Relaxed point defects in TbSc6CoI12 (R-3)

Each is one defect in a periodic cell, named by the atoms that it adds and removes. Nearby atoms may have rearranged, and its site needn't be the most stable one. Unless it was free, the lattice is the bulk crystal's, which may come from another functional.

One Tb vacancy (Co3I36Sc18Tb2, charge -3), relaxed in r2SCAN+rVV10:
59
Lattice="0 0 10.3755 7.4278 12.8653 0 -7.4278 12.8653 0" pbc="T T T"
Sc -1.425 7.183 0.399
Sc 1.929 8.04 0.398
Sc -0.493 10.517 0.402
I -1.119 4.585 1.743
I 2.916 5.595 1.669
I -4.033 7.546 1.669
I -2.898 11.54 1.743
I 1.128 12.592 1.67
I -1.748 15.472 1.658
I 2.33 16.481 1.661
I -0.572 19.514 1.652
Co 0.005 8.58 1.756
I 4.023 9.608 1.752
I 5.147 13.554 1.814
I -5.696 14.499 1.821
I 0.548 23.401 1.826
Sc 0.491 6.612 3.104
Sc -1.942 9.14 3.105
Sc 1.461 9.984 3.106
Tb -0.002 17.16 3.433
Sc -0.47 1.9 3.743
Sc 6.02 11.512 3.74
Sc -5.58 12.33 3.769
I 1.088 4.069 5.092
I -1.756 6.91 5.145
I 2.333 7.895 5.145
I -4.452 9.897 5.102
I -0.567 10.933 5.148
I 3.368 11.775 5.096
Co 0.001 0.001 5.183
I 0.573 14.8 5.223
I -2.326 17.84 5.226
I 1.762 18.825 5.225
I -3.367 13.958 5.274
I 4.458 15.837 5.269
I -1.084 21.664 5.277
Sc 5.584 13.401 6.598
Sc -6.017 14.221 6.626
Sc 0.474 23.833 6.623
Tb 0.008 8.575 6.936
Sc -1.458 15.749 7.264
Sc 1.946 16.594 7.264
Sc -0.486 19.122 7.267
I -0.542 2.333 8.539
I 5.703 11.233 8.549
I -5.143 12.179 8.552
I 2.901 14.195 8.626
I -4.021 16.126 8.62
Co -0.001 17.154 8.614
I 1.124 21.151 8.627
I 0.58 6.225 8.715
I -2.324 9.251 8.707
I 1.754 10.262 8.711
I -1.125 13.143 8.703
I 4.039 18.184 8.702
I -2.911 20.139 8.703
Sc 0.498 15.217 9.968
Sc -1.925 17.694 9.972
Sc 1.431 18.551 9.97

One Tb vacancy (Co3I36Sc18Tb2, charge -1), relaxed in r2SCAN+rVV10:
59
Lattice="0 0 10.3755 7.4278 12.8653 0 -7.4278 12.8653 0" pbc="T T T"
Sc -1.438 7.184 0.394
Sc 1.921 8.035 0.385
Sc -0.479 10.53 0.383
I 2.354 16.461 1.646
I -0.57 19.522 1.648
I 2.902 5.603 1.684
I -4.033 7.579 1.681
Co 0.003 8.594 1.742
I 4.04 9.608 1.747
I 1.144 12.595 1.669
I -1.769 15.468 1.656
I -1.117 4.599 1.766
I -2.901 11.581 1.768
I 0.58 23.442 1.798
I 5.216 13.536 1.87
I -5.742 14.498 1.895
Sc 0.484 6.639 3.082
Sc -1.929 9.144 3.091
Sc 1.454 9.992 3.097
Tb 0.008 17.154 3.429
Sc 5.932 11.396 3.639
Sc -5.403 12.283 3.641
Sc -0.439 1.764 3.887
I -1.766 6.907 5.137
I 2.329 7.88 5.136
I -4.517 9.943 5.138
I -0.572 10.949 5.138
I 3.387 11.78 5.101
I 1.062 3.973 5.158
Co -7.425 12.866 5.183
I 0.582 14.783 5.23
I 4.527 15.796 5.222
I -2.329 17.856 5.236
I 1.774 18.831 5.235
I -1.055 21.764 5.213
I -3.382 13.945 5.268
Sc 0.446 23.969 6.48
Sc 5.408 13.451 6.724
Sc -5.926 14.338 6.724
Tb -0.005 8.582 6.942
Sc -1.449 15.738 7.274
Sc 1.934 16.592 7.282
Sc -0.482 19.095 7.291
I 5.745 11.233 8.469
I -5.213 12.205 8.492
I -0.567 2.289 8.569
I 2.906 14.153 8.602
I -4.041 16.121 8.618
Co 0 17.139 8.63
I 1.119 21.138 8.604
I 0.573 6.215 8.72
I -2.346 9.275 8.727
I 1.775 10.259 8.713
I -1.135 13.131 8.705
I 4.041 18.159 8.698
I -2.908 20.133 8.687
Sc 0.485 15.201 9.988
Sc -1.921 17.697 9.986
Sc 1.441 18.551 9.978

One Tb vacancy (Co3I36Sc18Tb2, charge -2, atomic moments summing to 0.5 μB), relaxed in r2SCAN+rVV10:
59
Lattice="0 0 10.3755 7.4278 12.8653 0 -7.4278 12.8653 0" pbc="T T T"
Sc -1.431 7.183 0.396
Sc 1.928 8.042 0.392
Sc -0.492 10.526 0.393
I 2.911 5.602 1.675
I -4.035 7.562 1.672
Co 0.003 8.588 1.75
I 4.032 9.61 1.749
I 1.13 12.598 1.67
I -1.756 15.466 1.66
I 2.341 16.475 1.657
I -0.574 19.514 1.656
I -1.115 4.593 1.754
I -2.904 11.562 1.752
I 0.562 23.427 1.813
I 5.189 13.538 1.859
I -5.718 14.501 1.866
Sc 0.489 6.625 3.093
Sc -1.941 9.145 3.098
Sc 1.46 9.993 3.102
Tb 0.003 17.153 3.434
Sc 5.991 11.457 3.712
Sc -5.495 12.306 3.708
Sc -0.453 1.844 3.822
I 1.081 4.031 5.128
I -1.764 6.904 5.141
I 2.334 7.885 5.142
I -4.476 9.913 5.108
I -0.572 10.949 5.142
I 3.381 11.781 5.098
Co 0.002 0.002 5.185
I 0.577 14.785 5.228
I -2.33 17.849 5.229
I 1.768 18.828 5.23
I -1.074 21.701 5.237
I -3.377 13.953 5.272
I 4.484 15.825 5.256
Sc 0.458 23.889 6.545
Sc 5.499 13.43 6.661
Sc -5.986 14.276 6.656
Tb 0.001 8.581 6.935
Sc -1.456 15.74 7.268
Sc 1.944 16.588 7.272
Sc -0.485 19.108 7.277
I 5.725 11.236 8.504
I -5.184 12.194 8.509
I -0.553 2.307 8.556
I 2.906 14.173 8.618
I -4.027 16.125 8.62
Co 0 17.145 8.62
I 1.122 21.139 8.617
I 0.581 6.219 8.714
I -2.337 9.259 8.711
I 1.761 10.267 8.71
I -1.127 13.136 8.703
I 4.038 18.17 8.697
I -2.907 20.133 8.694
Sc 0.495 15.208 9.978
Sc -1.924 17.692 9.978
Sc 1.435 18.55 9.974

One Sc vacancy (Co3I36Sc17Tb3, charge -1, atomic moments summing to 1.1 μB), relaxed in r2SCAN+rVV10:
59
Lattice="0 0 10.3755 7.4278 12.8653 0 -7.4278 12.8653 0" pbc="T T T"
Tb -0.024 0.111 0.081
Sc -1.428 7.146 0.371
Sc 1.937 8.012 0.381
Sc -0.475 10.497 0.38
I -1.121 4.599 1.707
I 2.939 5.578 1.664
I -4.05 7.564 1.662
Co 0.014 8.553 1.729
I 1.128 12.571 1.688
I -1.739 15.463 1.675
I 2.353 16.464 1.689
I -0.563 19.507 1.678
I 4.041 9.598 1.778
I -2.895 11.53 1.771
I -5.609 14.515 1.785
I 0.567 23.384 1.781
I 5.132 13.557 1.874
Sc 0.488 6.561 3.072
Sc -1.91 9.09 3.074
Sc 1.444 9.947 3.081
Tb 0.012 17.142 3.469
Sc 5.987 11.505 3.835
Sc -5.43 12.322 3.76
I 1.062 4.018 5.092
I -1.776 6.88 5.119
I 2.34 7.884 5.114
I -4.516 9.903 5.128
I -0.577 10.928 5.122
I 3.372 11.826 5.133
I -3.421 13.911 5.241
I -1.126 21.747 5.221
Co 0.004 25.6 5.244
I 0.529 14.761 5.252
I -2.327 17.83 5.251
I 1.732 18.865 5.251
I 4.401 15.878 5.358
Sc -6.09 14.334 6.387
Sc 5.385 13.467 6.547
Sc 0.492 23.779 6.568
Tb 0.002 8.549 6.903
Sc -1.42 15.752 7.307
Sc 1.993 16.571 7.27
Sc -0.471 19.074 7.303
I -0.581 2.382 8.535
I -5.147 12.269 8.523
I 5.691 11.229 8.581
I -4.005 16.142 8.591
Co 0.027 17.141 8.649
I 1.13 21.162 8.602
I 0.603 6.208 8.69
I -2.33 9.263 8.698
I 1.766 10.245 8.698
I -1.127 13.129 8.713
I 2.907 14.135 8.659
I 4.036 18.21 8.72
I -2.877 20.15 8.694
Sc 0.508 15.206 10.009
Sc -1.913 17.691 9.997
Sc 1.455 18.539 10.007

One Sc vacancy (Co3I36Sc17Tb3, charge -2, atomic moments summing to 0.5 μB), relaxed in r2SCAN+rVV10:
59
Lattice="0 0 10.3755 7.4278 12.8653 0 -7.4278 12.8653 0" pbc="T T T"
Tb -0.015 0.102 0.071
Sc -1.426 7.16 0.378
Sc 1.928 8.017 0.382
Sc -0.477 10.502 0.387
I -1.121 4.609 1.713
I 2.936 5.582 1.663
I -4.049 7.562 1.669
Co 0.015 8.562 1.737
I 1.131 12.575 1.686
I -1.731 15.463 1.669
I 2.345 16.468 1.688
I -0.57 19.5 1.674
I 0.575 23.375 1.75
I 4.039 9.586 1.772
I -2.891 11.526 1.766
I -5.625 14.514 1.796
I 5.13 13.543 1.859
Sc 0.485 6.573 3.083
Sc -1.912 9.101 3.084
Sc 1.448 9.954 3.096
Tb 0.006 17.137 3.465
Sc 5.974 11.457 3.808
Sc -5.507 12.335 3.814
I 1.076 4.057 5.096
I -1.769 6.891 5.128
I 2.336 7.883 5.123
I -4.497 9.892 5.116
I -0.584 10.925 5.13
I 3.346 11.797 5.126
I 0.544 14.77 5.245
I -2.325 17.827 5.243
I 1.725 18.854 5.24
I -1.127 21.698 5.243
I -3.379 13.931 5.253
Co 0.019 25.577 5.263
I 4.391 15.882 5.354
Sc -6.061 14.368 6.425
Sc 5.484 13.448 6.487
Sc 0.496 23.779 6.558
Tb -0.001 8.557 6.9
Sc -1.428 15.749 7.288
Sc 1.988 16.571 7.262
Sc -0.475 19.079 7.288
I -5.136 12.248 8.545
I -0.591 2.399 8.573
I 5.69 11.236 8.576
I -4.01 16.141 8.596
Co 0.02 17.141 8.637
I 1.128 21.154 8.614
I 0.594 6.225 8.688
I -2.329 9.267 8.697
I 1.757 10.243 8.693
I -1.127 13.128 8.713
I 2.9 14.153 8.659
I 4.034 18.215 8.716
I -2.889 20.147 8.696
Sc 0.508 15.208 9.995
Sc -1.913 17.69 9.988
Sc 1.444 18.536 9.997

One Co vacancy (Co2I36Sc18Tb3, charge +1, atomic moments summing to 2.6 μB), relaxed in r2SCAN+rVV10:
59
Lattice="0 0 10.3755 7.4278 12.8653 0 -7.4278 12.8653 0" pbc="T T T"
Sc -1.439 7.18 0.335
Sc 1.943 8.031 0.344
Sc -0.494 10.522 0.344
I 2.917 5.596 1.67
I -4.038 7.527 1.659
Co -0.005 8.572 1.698
I 1.117 12.595 1.671
I -1.754 15.465 1.702
I 2.335 16.477 1.703
I -0.581 19.521 1.704
I -1.12 4.513 1.793
I 4.044 9.626 1.771
I -2.937 11.567 1.787
I 5.131 13.51 1.836
I -5.7 14.518 1.844
I 0.56 23.399 1.828
Sc 0.499 6.637 3.048
Sc 1.428 9.969 3.048
Sc -1.931 9.113 3.055
Tb -0.007 17.152 3.481
Sc -0.529 2.056 3.804
Sc -5.437 12.273 3.825
Sc 6.024 11.474 3.888
I -1.743 6.887 5.109
I 2.335 7.896 5.11
I -4.541 9.868 5.142
I -0.575 10.934 5.107
I 3.441 11.859 5.146
I 1.147 3.948 5.167
I -3.444 13.866 5.237
I 4.522 15.834 5.21
I -1.131 21.757 5.202
I 0.572 14.792 5.279
I -2.336 17.832 5.278
I 1.751 18.831 5.274
Sc -6.075 14.159 6.421
Sc 5.477 13.438 6.523
Sc 0.503 23.752 6.523
Tb 0.006 8.576 6.904
Sc -1.429 15.763 7.342
Sc 1.927 16.616 7.329
Sc -0.496 19.094 7.336
I -0.555 2.348 8.497
I 5.686 11.214 8.52
I -5.103 12.213 8.51
I 2.962 14.169 8.583
I -4.022 16.125 8.636
I 1.122 21.201 8.588
I 0.584 6.208 8.681
I -2.333 9.26 8.679
I 1.761 10.262 8.68
I -1.108 13.135 8.72
Co 0.01 17.158 8.686
I 4.048 18.198 8.714
I -2.916 20.145 8.72
Sc 0.506 15.211 10.037
Sc -1.933 17.702 10.04
Sc 1.443 18.559 10.04
Tb -7.419 12.874 10.347

One Co vacancy (Co2I36Sc18Tb3, charge -1), loosely relaxed in r2SCAN+rVV10:
59
Lattice="0 0 10.3755 7.4278 12.8653 0 -7.4278 12.8653 0" pbc="T T T"
Sc -1.441 7.173 0.366
Sc 1.922 8.034 0.367
Sc -0.493 10.51 0.359
I 2.907 5.59 1.688
I -4.05 7.55 1.673
Co -0.012 8.58 1.718
I 4.006 9.611 1.75
I 1.118 12.599 1.673
I -1.754 15.465 1.683
I 2.357 16.467 1.679
I -0.577 19.521 1.683
I -1.119 4.569 1.769
I -2.935 11.569 1.755
I -5.702 14.533 1.802
I 0.561 23.392 1.814
I 5.159 13.515 1.882
Sc 0.476 6.644 3.058
Sc -1.937 9.124 3.075
Sc 1.428 9.971 3.067
Tb 0.011 17.149 3.466
Sc -5.332 12.279 3.663
Sc -0.452 1.795 3.895
Sc 6.122 11.595 3.915
I -1.754 6.88 5.118
I 2.33 7.874 5.115
I -4.537 9.914 5.138
I -0.581 10.948 5.113
I 3.454 11.827 5.12
I 1.087 3.886 5.169
I -3.464 13.91 5.247
I 4.53 15.808 5.238
I -1.077 21.844 5.207
I 0.579 14.775 5.263
I -2.323 17.855 5.259
I 1.76 18.844 5.258
Sc -6.145 14.122 6.477
Sc 0.434 23.965 6.494
Sc 5.379 13.438 6.712
Tb -0.006 8.577 6.907
Sc -1.424 15.76 7.311
Sc 1.941 16.601 7.3
Sc -0.47 19.082 7.318
I -0.569 2.393 8.548
I -5.111 12.195 8.469
I 5.667 11.155 8.556
I 2.941 14.158 8.612
I -4.002 16.119 8.627
I 1.119 21.159 8.608
I 0.586 6.214 8.693
I -2.351 9.259 8.696
I 1.755 10.258 8.69
I -1.113 13.131 8.699
Co 0.018 17.147 8.659
I 4.051 18.181 8.702
I -2.903 20.133 8.687
Sc 0.502 15.216 10.015
Sc -1.916 17.694 10.012
Sc 1.446 18.555 10.01
Tb -7.426 12.864 10.301

One I vacancy (Co3I35Sc18Tb3, charge +1), loosely relaxed in r2SCAN+rVV10:
59
Lattice="0 0 10.3755 7.4278 12.8653 0 -7.4278 12.8653 0" pbc="T T T"
Sc -1.296 7.168 0.323
Sc 1.971 8.043 0.383
Sc -0.488 10.543 0.367
I 2.9 5.594 1.675
Co 0.021 8.591 1.739
I -2.955 11.457 1.743
I 1.118 12.599 1.674
I -1.777 15.441 1.654
I 2.32 16.532 1.652
I -0.548 19.524 1.65
I -1.212 4.648 1.803
I 4.064 9.611 1.776
I 5.086 13.563 1.794
I -5.691 14.562 1.788
I 0.585 23.353 1.786
Sc 0.508 6.629 3.106
Sc 1.483 10.002 3.082
Sc -1.812 9.219 3.179
Tb -0.025 17.15 3.452
Sc -0.507 1.93 3.849
Sc 5.997 11.461 3.836
Sc -5.508 12.326 3.832
I 1.104 4.027 5.106
I -1.754 6.929 5.126
I 2.368 7.908 5.116
I -4.487 9.851 5.07
I 3.395 11.834 5.124
I -0.52 10.982 5.16
I -3.387 13.883 5.23
I 0.585 14.786 5.223
I -2.363 17.82 5.225
I 1.756 18.835 5.24
I -1.112 21.706 5.243
Co 0 25.726 5.195
I 4.511 15.869 5.272
Sc -5.991 14.266 6.545
Sc 0.5 23.782 6.54
Sc 5.499 13.409 6.553
Tb 0.045 8.589 6.927
Sc -1.458 15.719 7.252
Sc 1.914 16.593 7.267
Sc -0.528 19.086 7.258
I -0.586 2.383 8.587
I 5.671 11.178 8.583
I -5.091 12.167 8.579
I 2.912 14.186 8.599
I -4.06 16.087 8.565
Co -0.041 17.122 8.604
I 1.121 21.148 8.618
I 0.638 6.209 8.69
I -2.323 9.225 8.735
I 1.785 10.277 8.728
I -1.14 13.104 8.702
I -2.919 20.132 8.706
I 4.017 18.259 8.818
Sc 1.334 18.506 9.941
Sc 0.471 15.19 9.974
Sc -1.97 17.662 9.97
Tb 7.42 12.871 10.368

One I vacancy (Co3I35Sc18Tb3, charge -1), loosely relaxed in r2SCAN+rVV10:
59
Lattice="0 0 10.3755 7.4278 12.8653 0 -7.4278 12.8653 0" pbc="T T T"
Sc -1.442 7.177 0.382
Sc 1.928 8.024 0.378
Sc -0.492 10.521 0.384
I 0.535 23.528 1.644
I 2.914 5.59 1.697
I -4.051 7.567 1.667
Co 0.001 8.577 1.736
I 1.139 12.592 1.67
I 5.112 13.603 1.743
I -5.717 14.591 1.734
I -1.748 15.461 1.676
I 2.338 16.482 1.685
I -0.571 19.522 1.659
I -1.133 4.566 1.789
I 4.032 9.611 1.772
I -2.905 11.561 1.773
Sc 0.492 6.631 3.083
Sc -1.937 9.126 3.083
Sc 1.447 9.982 3.091
Tb -0.001 17.16 3.464
Sc 6.011 11.483 3.803
Sc -5.519 12.344 3.806
Sc -0.499 1.944 3.852
I -1.753 6.892 5.126
I 2.33 7.886 5.13
I -4.513 9.878 5.084
I -0.578 10.925 5.132
I 3.41 11.82 5.121
I 1.103 3.999 5.191
I 0.598 14.792 5.246
I -2.34 17.809 5.25
I -1.117 21.698 5.225
Co 0.004 25.713 5.166
I -3.411 13.895 5.28
I 4.547 15.842 5.337
I 1.761 18.828 5.252
Sc 0.495 23.793 6.531
Sc 5.59 13.4 6.644
Sc -6.078 14.218 6.635
Tb 0.008 8.557 6.926
Sc -1.437 15.727 7.295
Sc 1.936 16.604 7.29
Sc -0.497 19.078 7.29
I 5.648 11.092 8.591
I -5.042 12.124 8.589
I 3.014 14.216 8.619
I -4.063 16.085 8.605
Co 0 17.136 8.644
I 1.114 21.15 8.592
I 0.554 6.176 8.716
I -2.32 9.25 8.7
I 1.757 10.256 8.704
I -1.077 13.121 8.701
I 4.063 18.171 8.716
I -2.939 20.091 8.7
Tb -0.071 0.263 10.046
Sc 0.521 15.209 10
Sc -1.925 17.672 10.002
Sc 1.436 18.541 9.992

One interstitial Tb atom (Co3I36Sc18Tb4, charge +3), relaxed in r2SCAN+rVV10:
61
Lattice="0 0 10.3755 7.4278 12.8653 0 -7.4278 12.8653 0" pbc="T T T"
Sc -1.303 7.163 0.323
Sc 1.986 8.04 0.357
Sc -0.466 10.537 0.357
I 2.946 5.577 1.641
I -4.05 7.519 1.642
I -1.83 15.397 1.643
Co 0.055 8.577 1.713
I 1.121 12.603 1.691
I 2.305 16.475 1.686
I -0.652 19.482 1.743
I 0.554 23.444 1.661
I -1.145 4.589 1.782
I 4.096 9.649 1.791
I -2.949 11.505 1.8
I 5.076 13.591 1.76
I -5.693 14.583 1.759
Sc 0.547 6.617 3.074
Sc -1.806 9.142 3.099
Sc 1.482 9.983 3.079
Tb -0.071 16.929 3.455
Tb 1.197 21.163 3.526
Sc -0.52 2.007 3.813
Sc 5.93 11.573 3.789
Sc -5.505 12.429 3.81
I 1.141 4.035 5.09
I -1.728 6.91 5.117
I 2.357 7.887 5.122
I -0.539 10.948 5.137
Co -0.02 0.041 5.164
I -4.441 9.927 5.248
I 3.397 11.816 5.159
I -3.387 13.866 5.239
I 4.479 15.873 5.231
I -2.318 17.789 5.247
I 1.784 18.748 5.227
I 0.623 14.711 5.293
I -1.198 21.708 5.274
Sc 5.454 13.457 6.523
Sc -5.994 14.327 6.518
Sc 0.441 23.9 6.593
Tb 0.041 8.585 6.925
Sc -1.443 15.669 7.291
Sc -0.542 19.027 7.341
Sc 1.947 16.498 7.38
I -0.628 2.496 8.492
I -4.075 16.085 8.535
I 5.664 11.223 8.596
I -5.124 12.22 8.596
I 2.921 14.113 8.648
I 1.093 21.132 8.583
I 0.639 6.209 8.675
I -2.315 9.222 8.72
I 1.788 10.264 8.707
I -1.15 13.084 8.713
Co -0.024 17.089 8.665
I 4.007 18.188 8.695
I -2.898 20.121 8.716
Sc 0.47 15.133 10.031
Sc -2.017 17.601 9.952
Sc 1.411 18.5 9.991
Tb -0.061 0.222 10.253

One interstitial Tb atom (Co3I36Sc18Tb4, charge +2, atomic moments summing to 0.6 μB), relaxed in r2SCAN+rVV10:
61
Lattice="0 0 10.3755 7.4278 12.8653 0 -7.4278 12.8653 0" pbc="T T T"
Sc -1.314 7.156 0.328
Sc 1.981 8.034 0.355
Sc -0.468 10.533 0.357
I -4.038 7.511 1.631
I -0.718 19.539 1.561
I 2.936 5.577 1.658
Co 0.048 8.573 1.71
I 1.124 12.594 1.688
I -1.733 15.473 1.725
I 2.329 16.492 1.676
I 0.549 23.417 1.71
I -1.126 4.579 1.782
I 4.079 9.653 1.785
I -2.945 11.504 1.797
I 5.083 13.588 1.751
I -5.671 14.57 1.758
Sc 0.545 6.619 3.072
Sc -1.819 9.134 3.093
Sc 1.47 9.984 3.074
Tb 0.041 17.251 3.473
Tb 1.112 20.934 3.506
Sc -0.505 1.993 3.809
Sc 5.928 11.571 3.797
Sc -5.511 12.386 3.808
I 1.142 4.033 5.096
I -1.718 6.901 5.114
I 2.345 7.899 5.125
I -0.554 10.948 5.136
I 3.379 11.838 5.146
Co -0.021 0.035 5.165
I -4.503 9.877 5.195
I -3.391 13.861 5.232
I 0.574 14.804 5.23
I 4.492 15.865 5.22
I -2.318 17.827 5.255
I -1.217 21.715 5.277
I 1.883 18.781 5.415
Sc 5.46 13.456 6.526
Sc -5.988 14.31 6.513
Sc 0.441 23.888 6.578
Tb 0.029 8.588 6.924
Sc -1.437 15.683 7.278
Sc 1.92 16.485 7.345
Sc -0.552 19.027 7.358
I -0.613 2.459 8.514
I -4.071 16.077 8.542
I 5.662 11.22 8.589
I -5.117 12.195 8.587
I 2.916 14.111 8.632
I 1.083 21.143 8.597
I 0.625 6.205 8.672
I -2.321 9.216 8.72
I 1.782 10.261 8.702
I -1.146 13.09 8.723
Co -0.025 17.088 8.665
I 4.035 18.156 8.719
I -2.948 20.099 8.694
Sc 0.466 15.153 10.047
Sc -2.001 17.58 9.983
Sc 1.424 18.489 9.978
Tb -0.034 0.167 10.281

One interstitial Sc atom (Co3I36Sc19Tb3, charge +3), loosely relaxed in r2SCAN+rVV10:
61
Lattice="0 0 10.3755 7.4278 12.8653 0 -7.4278 12.8653 0" pbc="T T T"
Sc -1.328 7.156 0.324
Sc 1.959 8.039 0.361
Sc -0.487 10.547 0.359
I -1.814 15.433 1.643
I 2.95 5.595 1.654
I -4.082 7.524 1.677
Co 0.031 8.578 1.718
I 1.115 12.602 1.693
I 2.318 16.489 1.678
I -0.621 19.53 1.727
I -1.159 4.594 1.802
I 4.064 9.647 1.783
I -2.948 11.515 1.795
I 5.079 13.576 1.761
I -5.685 14.575 1.765
I 0.572 23.399 1.751
Sc 0.537 6.615 3.083
Sc -1.83 9.148 3.103
Sc 1.463 9.992 3.088
Tb -0.05 17.002 3.448
Sc 1.21 21.079 3.49
Sc -0.519 1.994 3.82
Sc 5.922 11.557 3.79
Sc -5.514 12.42 3.818
I 1.133 4.026 5.105
I -1.741 6.91 5.114
I 2.356 7.896 5.12
I -4.519 9.873 5.145
I -0.562 10.95 5.146
I 3.399 11.802 5.168
Co 7.404 12.898 5.171
I -3.393 13.854 5.246
I 4.483 15.869 5.246
I -2.317 17.814 5.246
I 1.798 18.802 5.216
I -1.118 21.695 5.184
I 0.619 14.755 5.279
Sc 5.462 13.444 6.537
Sc -5.989 14.311 6.531
Sc 0.446 23.882 6.582
Tb 0.03 8.581 6.93
Sc -1.437 15.69 7.282
Sc -0.532 19.05 7.332
Sc 1.963 16.513 7.367
I -0.603 2.436 8.54
I -4.066 16.079 8.533
I 5.662 11.184 8.585
I -5.102 12.189 8.583
I 2.925 14.127 8.644
I 1.103 21.146 8.576
I 0.629 6.203 8.683
I -2.338 9.225 8.727
I 1.776 10.269 8.719
I -1.136 13.112 8.706
Co -0.014 17.111 8.657
I 4.024 18.197 8.707
I -2.896 20.131 8.701
Sc -2.018 17.617 9.943
Sc 0.482 15.155 10.027
Sc 1.427 18.521 9.986
Tb -0.034 0.141 10.282

One interstitial Sc atom (Co3I36Sc19Tb3, charge +1, atomic moments summing to 1.3 μB), relaxed in r2SCAN+rVV10:
61
Lattice="0 0 10.3755 7.4278 12.8653 0 -7.4278 12.8653 0" pbc="T T T"
Sc -1.366 7.165 0.351
Sc 1.958 8.034 0.363
Sc -0.48 10.531 0.368
I -0.656 19.603 1.579
I 2.939 5.59 1.668
I -4.076 7.506 1.704
Co 0.029 8.574 1.719
I 1.108 12.601 1.694
I -1.723 15.503 1.726
I 2.321 16.503 1.681
I 0.607 23.372 1.725
I -1.124 4.573 1.779
I 4.066 9.642 1.774
I -2.931 11.522 1.785
I 5.072 13.572 1.768
I -5.678 14.561 1.752
Sc 0.527 6.618 3.076
Sc -1.856 9.128 3.09
Sc 1.459 9.985 3.081
Tb 0.028 17.309 3.466
Sc 1.063 21.007 3.515
Sc -0.504 1.957 3.812
Sc 5.989 11.505 3.785
Sc -5.513 12.371 3.808
I 1.136 4.016 5.104
I -1.72 6.896 5.127
I 2.334 7.895 5.129
I -4.514 9.846 5.13
I -0.567 10.939 5.142
I 3.388 11.815 5.12
Co -0.009 0.019 5.165
I -3.387 13.865 5.234
I 0.581 14.842 5.205
I 4.499 15.859 5.238
I -2.331 17.833 5.257
I 1.857 18.85 5.347
I -1.197 21.66 5.267
Sc 5.476 13.418 6.518
Sc -5.996 14.276 6.53
Sc 0.451 23.845 6.545
Tb 0.019 8.58 6.93
Sc -1.424 15.712 7.273
Sc 1.925 16.532 7.321
Sc -0.526 19.052 7.331
I -0.6 2.391 8.553
I 5.655 11.188 8.576
I -5.117 12.177 8.574
I 2.917 14.139 8.623
I -4.052 16.078 8.56
I 1.104 21.16 8.589
I 0.605 6.206 8.689
I -2.328 9.231 8.714
I 1.768 10.264 8.703
I -1.128 13.115 8.713
Co -0.012 17.114 8.656
I 4.042 18.18 8.718
I -2.944 20.1 8.693
Sc 0.479 15.184 10.035
Sc -1.974 17.615 9.984
Sc 1.428 18.516 9.981
Tb -0.035 0.059 10.334

One interstitial Sc atom (Co3I36Sc19Tb3, charge +2, atomic moments summing to 0.7 μB), relaxed in r2SCAN+rVV10:
61
Lattice="0 0 10.3755 7.4278 12.8653 0 -7.4278 12.8653 0" pbc="T T T"
Sc -1.339 7.165 0.342
Sc 1.965 8.039 0.363
Sc -0.48 10.537 0.363
I -0.66 19.573 1.628
I 2.941 5.588 1.66
I -4.094 7.53 1.671
Co 0.033 8.578 1.718
I 1.117 12.604 1.692
I -1.743 15.477 1.715
I 2.331 16.496 1.675
I -1.14 4.586 1.79
I 4.067 9.651 1.781
I -2.941 11.519 1.79
I 5.088 13.58 1.751
I -5.68 14.564 1.758
I 0.557 23.381 1.75
Sc 0.535 6.623 3.078
Sc -1.842 9.138 3.096
Sc 1.458 9.987 3.08
Tb 0.025 17.218 3.463
Sc 1.138 20.957 3.487
Sc -0.507 1.985 3.82
Sc 5.936 11.558 3.798
Sc -5.511 12.381 3.81
I 1.143 4.026 5.108
I -1.728 6.9 5.119
I 2.351 7.899 5.126
I -4.541 9.836 5.134
I -0.568 10.949 5.142
I 3.386 11.822 5.154
Co 7.409 12.896 5.171
I -3.388 13.85 5.235
I 0.585 14.804 5.225
I 4.491 15.868 5.236
I -2.321 17.827 5.249
I -1.14 21.684 5.186
I 1.845 18.832 5.331
Sc 5.464 13.445 6.535
Sc -5.987 14.3 6.524
Sc 0.448 23.869 6.563
Tb 0.025 8.582 6.928
Sc -1.432 15.695 7.279
Sc 1.933 16.512 7.339
Sc -0.539 19.04 7.343
I -0.601 2.421 8.55
I 5.661 11.197 8.581
I -5.11 12.178 8.581
I 2.917 14.125 8.63
I -4.058 16.081 8.553
I 1.089 21.149 8.583
I 0.619 6.202 8.688
I -2.33 9.224 8.72
I 1.775 10.268 8.707
I -1.138 13.107 8.716
Co -0.017 17.104 8.659
I 4.031 18.173 8.714
I -2.927 20.108 8.695
Sc 0.476 15.165 10.038
Sc -1.99 17.606 9.977
Sc 1.426 18.51 9.979
Tb -0.023 0.102 10.301
